Relaxed structures from a DFT study of Si vacancy in TiSi2 (Fddd)

They can include metastable forms and reference structures, such as a clean host or a free molecule. Learned potentials proposed many of the starting structures, and made any amorphous part.

A periodic cell (Si63Ti32), relaxed in r2SCAN:
95
Lattice="0 8.2276 8.5219 0 -8.2276 8.5219 9.5573 -8.2276 0" pbc="T T T"
Ti 4.776 -4.111 0
Si 8.367 -8.947 2.118
Ti 8.361 -6.162 2.115
Si 5.97 -4.831 2.131
Si 3.584 -3.387 2.129
Ti 1.194 -2.056 2.128
Si 1.191 0.725 2.135
Si 7.164 -6.904 4.243
Si 7.19 -9.523 4.276
Ti 9.541 -8.205 4.263
Si 4.779 -5.456 4.258
Si 9.529 -5.487 4.285
Ti 2.393 -4.112 4.258
Ti 7.166 -4.117 4.265
Si 0.001 -2.776 4.259
Si 4.773 -2.771 4.264
Si 2.372 -1.329 4.268
Si 2.393 1.337 4.26
Si 8.363 -13.081 6.39
Ti 8.363 -10.306 6.39
Si 6.038 -8.905 6.376
Si 3.584 -7.509 6.39
Ti 1.196 -6.173 6.39
Ti 5.957 -6.171 6.386
Si 8.363 -4.905 6.39
Si 3.574 -4.825 6.389
Si 1.192 -3.387 6.389
Si 5.977 -3.401 6.393
Ti 8.363 -2.069 6.39
Ti 3.572 -2.047 6.391
Si 1.131 -0.678 6.404
Si 5.974 -0.722 6.389
Si 3.585 0.719 6.39
Ti 1.212 2.056 6.394
Si 1.192 4.826 6.386
Si 7.162 -13.677 8.517
Ti 9.553 -12.343 8.518
Si 7.167 -11.004 8.521
Si 4.797 -9.556 8.511
Si 9.536 -9.523 8.505
Ti 2.388 -8.223 8.522
Ti 7.185 -8.204 8.517
Si -0.001 -6.891 8.519
Si 4.775 -6.891 8.52
Si 7.197 -5.487 8.495
Si 2.386 -5.444 8.522
Ti 4.78 -4.12 8.517
Si 2.386 -2.778 8.518
Si 7.17 -2.785 8.521
Si 4.785 -1.338 8.52
Ti 2.399 -0.005 8.523
Ti 7.167 0.003 8.514
Si 0.004 1.324 8.537
Si 4.78 1.336 8.521
Si 2.39 2.772 8.521
Ti 0.003 4.11 8.514
Si 2.395 5.457 8.515
Si 0.001 6.889 8.515
Si 5.978 -7.503 10.645
Si 5.981 -4.833 10.644
Ti 1.189 -2.052 10.644
Si 1.186 0.731 10.643
Si 1.198 3.397 10.649
Si 8.357 -11.618 10.651
Ti 5.975 -10.283 10.652
Si 3.584 -8.951 10.651
Si 8.359 -8.947 10.662
Ti 3.584 -6.172 10.651
Ti 8.365 -6.162 10.665
Si 1.188 -4.833 10.658
Si 3.584 -3.398 10.651
Si 8.369 -3.39 10.651
Ti 5.98 -2.052 10.658
Si 3.584 -0.719 10.651
Si 5.983 0.731 10.659
Ti 3.584 2.063 10.651
Si 9.556 -11.012 12.78
Si 7.168 -9.567 12.787
Ti 4.781 -8.223 12.78
Si 7.169 -6.891 12.783
Si 4.782 -5.444 12.78
Ti 2.388 -4.12 12.785
Ti 7.173 -4.115 12.784
Si 4.783 -2.778 12.783
Si 2.384 -1.338 12.782
Ti 0.002 0.003 12.787
Ti 4.77 -0.005 12.779
Si 2.388 1.336 12.781
Si 0.007 2.779 12.785
Si 8.363 -7.51 14.912
Ti 5.973 -6.173 14.912
Si 3.595 -4.825 14.913
Si 5.976 -3.387 14.913
Ti 3.596 -2.047 14.911
Si 1.195 -0.722 14.913
